Relaxed crystal structures

SrCl2 (Pnma), relaxed in r2SCAN+rVV10:
{"group": "Pnma", "cell": {"a": 7.52, "b": 4.498, "c": 8.972}, "sites": [["Sr", "4c", 0.2486, 0.25, 0.1154], ["Cl", "4c", 0.1434, 0.25, 0.428], ["Cl", "4c", 0.0236, 0.25, 0.8333]]}

SrCl2 (P4/nmm), relaxed in r2SCAN+rVV10:
{"group": "P4/nmm", "origin": 2, "cell": {"a": 4.592, "c": 7.465}, "sites": [["Sr", "2c", 0.25, 0.25, 0.2415], ["Cl", "2a", 0.75, 0.25, 0], ["Cl", "2c", 0.25, 0.25, 0.6303]]}

SrCl2 (P-421m), relaxed in r2SCAN+rVV10:
{"group": "P-42_1m", "cell": {"a": 7.046, "c": 6.72}, "sites": [["Sr", "4e", 0.2125, 0.7125, 0.2242], ["Cl", "2a", 0, 0, 0], ["Cl", "2c", 0, 0.5, 0.91], ["Cl", "4e", 0.3187, 0.8187, 0.6199]]}
